Relaxed structures from a DFT study of the reaction MoO2* → MoO* + O* on Mo(110) precovered with 10.7 O per nm²

They can include metastable forms and reference structures, such as a clean host or a free molecule. Learned potentials proposed many of the starting structures, and made any amorphous part.

A slab (Mo64O12), relaxed in rev-vdW-DF2 with the first 32 atoms held:
76
Lattice="10.9074 0 0 -3.6358 10.2836 0 0 0 22.5" pbc="T T F"
Mo 0 0 6
Mo 2.727 0 6
Mo 5.454 0 6
Mo 8.181 0 6
Mo -0.909 2.571 6
Mo 1.818 2.571 6
Mo 4.545 2.571 6
Mo 7.272 2.571 6
Mo -1.818 5.142 6
Mo 0.909 5.142 6
Mo 3.636 5.142 6
Mo 6.363 5.142 6
Mo -2.727 7.713 6
Mo 0 7.713 6
Mo 2.727 7.713 6
Mo 5.454 7.713 6
Mo 0.909 1.285 8.226
Mo 3.636 1.285 8.226
Mo 6.363 1.285 8.226
Mo 9.089 1.285 8.226
Mo 0 3.856 8.226
Mo 2.727 3.856 8.226
Mo 5.454 3.856 8.226
Mo 8.181 3.856 8.226
Mo -0.909 6.427 8.226
Mo 1.818 6.427 8.226
Mo 4.545 6.427 8.226
Mo 7.272 6.427 8.226
Mo -1.818 8.998 8.226
Mo 0.909 8.998 8.226
Mo 3.636 8.998 8.226
Mo 6.363 8.998 8.226
Mo 1.828 2.557 10.413
Mo -1.774 5.164 10.438
Mo 8.185 0.014 10.535
Mo 10.904 0.004 10.454
Mo -0.879 2.548 10.451
Mo 4.572 2.526 10.462
Mo 7.331 2.543 10.456
Mo 0.947 5.111 10.483
Mo 3.673 5.102 10.473
Mo 6.398 5.112 10.491
Mo -2.714 7.714 10.479
Mo 0.021 7.706 10.471
Mo 2.736 7.686 10.477
Mo 5.448 7.704 10.484
Mo -0.898 10.275 10.461
Mo 1.835 10.258 10.463
Mo 0.845 1.24 12.603
Mo 3.529 1.254 12.591
Mo 2.935 3.808 12.642
Mo 5.698 3.754 12.617
Mo 8.563 3.978 12.629
Mo 6.194 1.107 12.733
Mo 0.206 3.814 12.68
Mo 4.673 6.343 12.739
Mo -0.753 6.406 12.726
Mo 1.955 6.379 12.737
Mo 7.364 6.403 12.747
Mo -1.831 8.901 12.672
Mo 0.862 8.93 12.742
Mo 3.622 8.864 12.748
Mo 6.343 8.916 12.681
Mo 8.844 1.419 12.932
O 7.306 2.672 13.635
O 10.32 0.405 13.756
O 7.526 0.199 13.94
O 4.726 0.35 13.909
O 3.28 5.333 13.889
O 6.013 5.337 13.863
O 0.552 5.354 13.887
O 8.738 5.513 13.925
O 2.194 7.987 13.941
O 4.968 7.975 13.926
O -0.544 8.052 13.939
O 7.698 8.075 13.895
